Relaxed crystal structures

InSe (I4/mmm), relaxed in r2SCAN:
{"group": "I4/mmm", "cell": {"a": 4.173, "c": 11.504}, "sites": [["In", "4e", 0, 0, 0.1228], ["Se", "4e", 0, 0, 0.3528]]}

AgIn3As2Se2 (P-4m2), relaxed in r2SCAN:
{"group": "P-4m2", "cell": {"a": 4.286, "c": 12.328}, "sites": [["Ag", "1a", 0, 0, 0], ["In", "1d", 0, 0, 0.5], ["In", "2f", 0.5, 0.5, 0.2512], ["As", "2g", 0, 0.5, 0.3753], ["Se", "2g", 0, 0.5, 0.8732]]}

InAlSe2 (I4/mcm), relaxed in r2SCAN:
{"group": "I4/mcm", "cell": {"a": 8.256, "c": 6.038}, "sites": [["In", "4c", 0, 0, 0], ["Al", "4b", 0, 0.5, 0.25], ["Se", "8h", 0.1589, 0.6589, 0]]}

InAlSe2 (I4/mcm), relaxed in r2SCAN:
{"group": "I4/mcm", "cell": {"a": 8.173, "c": 6.243}, "sites": [["In", "4a", 0, 0, 0.25], ["Al", "4b", 0, 0.5, 0.25], ["Se", "8h", 0.1587, 0.6587, 0]]}
